Relaxed point defects in ReGe2 (Pnma)

Each is one defect in a periodic cell, named by the atoms that it adds and removes. Nearby atoms may have rearranged, and its site needn't be the most stable one. Unless it was free, the lattice is the bulk crystal's, which may come from another functional.

One Re vacancy (Ge32Re15), relaxed in r2SCAN:
47
Lattice="-6.6856 -6.5629 0 6.6856 -6.5629 0 0 6.5629 8.4197" pbc="T T T"
Ge -2.617 -5.743 0.51
Ge -2.586 -9.057 0.582
Ge 4.069 -5.743 0.559
Ge -2.586 -2.428 0.582
Ge -0.379 -10.726 1.109
Ge -0.499 -7.389 1.071
Ge -0.499 -4.096 1.071
Ge -0.379 -0.759 1.109
Re 1.543 -8.989 1.333
Re 1.483 -5.743 1.301
Re 1.543 -2.496 1.333
Re -1.436 -9.03 2.935
Re -1.585 -5.743 2.868
Re 5.205 -5.743 2.889
Re -1.436 -2.455 2.935
Ge 3.076 -7.403 2.961
Ge 3.076 -4.082 2.961
Ge -3.616 -4.038 2.972
Ge 3.07 -0.884 2.972
Ge 1.1 0.82 3.577
Ge 1.014 -9.007 3.808
Ge 1.004 -5.743 3.782
Ge 1.014 -2.478 3.808
Ge -0.761 -7.371 4.785
Ge -0.761 -4.114 4.785
Ge -0.714 -0.778 4.775
Ge -0.714 2.419 4.775
Ge -2.898 -5.743 5.279
Ge 3.791 -2.476 5.299
Ge -2.894 -2.446 5.299
Ge -2.887 0.82 5.311
Re 1.81 -0.795 5.517
Re 1.81 2.436 5.517
Re 1.79 -4.127 5.564
Re -4.896 -0.795 5.564
Re -1.904 -4.102 7.107
Re -1.865 -0.841 7.106
Re 4.782 -0.82 7.107
Re -1.865 2.482 7.106
Ge 0.229 -5.743 7.225
Ge 0.259 -2.451 7.176
Ge 0.29 0.82 7.154
Ge 0.259 4.091 7.176
Ge 2.315 -0.831 7.974
Ge 2.315 2.471 7.974
Ge 2.295 -4.192 8.107
Ge -4.391 -0.73 8.107

One Ge vacancy (Ge31Re16), relaxed in r2SCAN:
47
Lattice="-6.6856 -6.5629 0 6.6856 -6.5629 0 0 6.5629 8.4197" pbc="T T T"
Ge -2.334 -8.997 0.445
Ge -2.323 -5.743 0.429
Ge 4.321 -5.743 0.414
Ge -2.334 -2.488 0.445
Ge -0.286 -7.376 1.248
Re -4.878 -5.743 1.225
Ge -0.286 -4.109 1.248
Ge -0.291 -10.647 1.295
Re 1.86 -9.057 1.309
Re 1.859 -5.743 1.326
Re 1.86 -2.428 1.309
Ge -0.291 -0.838 1.295
Re -1.826 -9.047 2.912
Re -1.837 -5.743 2.911
Re 4.853 -5.743 2.855
Re -1.826 -2.438 2.912
Ge 2.88 -7.395 3.13
Ge -3.938 -4.211 3.15
Ge 2.88 -4.09 3.13
Ge 2.747 -0.711 3.15
Ge 0.719 -5.743 3.634
Ge 0.746 -9.051 3.662
Ge 0.746 -2.434 3.662
Ge -1.031 -7.406 4.63
Ge -1.031 -4.079 4.63
Ge -0.782 -0.62 4.579
Ge -0.782 2.261 4.579
Ge -3.094 -5.743 5.397
Ge 3.688 -2.589 5.398
Ge -2.998 -2.333 5.398
Ge -3.065 0.82 5.426
Re 1.443 -7.373 5.496
Re 1.443 -4.112 5.496
Re 1.583 -0.852 5.579
Re 1.583 2.493 5.579
Re -1.606 -4.095 7.085
Re -1.526 -0.816 7.085
Re 5.08 -0.827 7.085
Re -1.526 2.457 7.085
Ge 0.393 -5.743 7.34
Ge 0.446 -2.484 7.336
Ge 0.511 0.82 7.282
Ge 0.446 4.125 7.336
Ge 2.586 -4.116 7.821
Ge -4.1 -0.806 7.821
Ge 2.561 -0.851 7.92
Ge 2.561 2.492 7.92
